Relaxed point defects in LiMn4P3O12 (Pnma)

Each is one defect in a periodic cell, named by the atoms that it adds and removes. Nearby atoms may have rearranged, and its site needn't be the most stable one. Unless it was free, the lattice is the bulk crystal's, which may come from another functional.

One interstitial H atom (HLi4Mn16O48P12, net moment 1 μB), relaxed in r2SCAN+U with the lattice free:
81
Lattice="-6.4291 0.008 0.0219 -6.3953 0.066 -9.8616 -12.8401 -14.4503 0.1289" pbc="T T T"
O -22.261 -12.812 -9.451
O -18.146 -7.883 -9.481
O -24.544 -13.636 -9.419
O -15.839 -8.613 -9.372
Mn -20.178 -12.98 -9.193
O -19.529 -10.758 -9.17
Mn -13.759 -8.562 -9.16
P -12.817 -3.545 -8.866
O -14.338 -3.488 -8.615
P -23.367 -13.25 -8.461
P -16.999 -8.173 -8.458
O -12.273 -4.881 -8.333
O -12.107 -2.3 -8.289
Mn -15.008 -5.591 -8.2
Mn -8.683 -1.476 -8.193
O -10.105 0.031 -7.685
O -16.665 -6.907 -7.63
O -17.337 -12.133 -7.531
Li -18.708 -10.747 -7.45
O -17.398 -9.253 -7.455
Li -15.51 -10.851 -7.161
O -20.583 -12.37 -7.131
O -14.161 -9.383 -7.114
O -13.476 -7.021 -7.036
O -7.035 -0.284 -7.024
Mn -11.819 -5.726 -6.465
O -9.035 -4.839 -6.325
H -7.021 -2.808 -6.349
O -9.238 -2.253 -6.342
Mn -12.192 -1.837 -6.269
P -13.801 -8.256 -6.15
P -20.193 -13.438 -6.109
O -11.237 -3.701 -5.911
P -9.705 -3.582 -5.748
Mn -16.953 -13.085 -5.525
O -16.333 -10.839 -5.432
Mn -16.994 -8.628 -5.393
O -19.023 -12.985 -5.217
O -12.643 -8.644 -5.21
O -14.959 -7.934 -5.152
O -21.341 -13.697 -5.072
O -4.367 -0.744 -4.636
O -10.706 -6.476 -4.537
O -13.03 -5.783 -4.474
O -6.67 -1.433 -4.392
Mn -8.67 -5.797 -4.282
O -9.315 -3.556 -4.262
Mn -8.765 -1.35 -4.203
P -15.959 -10.836 -3.942
O -14.432 -10.793 -3.734
P -11.868 -6.165 -3.537
P -5.454 -0.977 -3.542
O -16.512 -12.145 -3.364
O -16.586 -9.549 -3.371
Mn -13.835 -12.865 -3.262
Mn -13.854 -8.726 -3.238
O -12.187 -7.406 -2.658
O -18.603 -14.146 -2.614
O -11.512 -5.035 -2.572
Li -10.118 -3.58 -2.507
O -5.042 -2.057 -2.548
O -8.274 -5.091 -2.23
Li -6.927 -3.618 -2.229
O -8.309 -2.213 -2.167
O -15.42 -14.321 -2.054
O -9.005 -7.437 -2.079
Mn -17.025 -12.878 -1.493
Mn -10.63 -8.777 -1.506
O -13.485 -12.105 -1.358
O -13.463 -9.515 -1.347
P -2.232 -1.067 -1.256
P -8.669 -6.182 -1.236
O -11.329 -10.827 -1.116
P -12.841 -10.818 -0.818
Mn -11.907 -5.825 -0.52
O -6.091 -3.593 -0.506
Mn -5.45 -1.376 -0.472
O -9.825 -5.74 -0.317
O -3.376 -1.442 -0.291
O -1.066 -0.713 -0.28
O -7.523 -6.48 -0.216
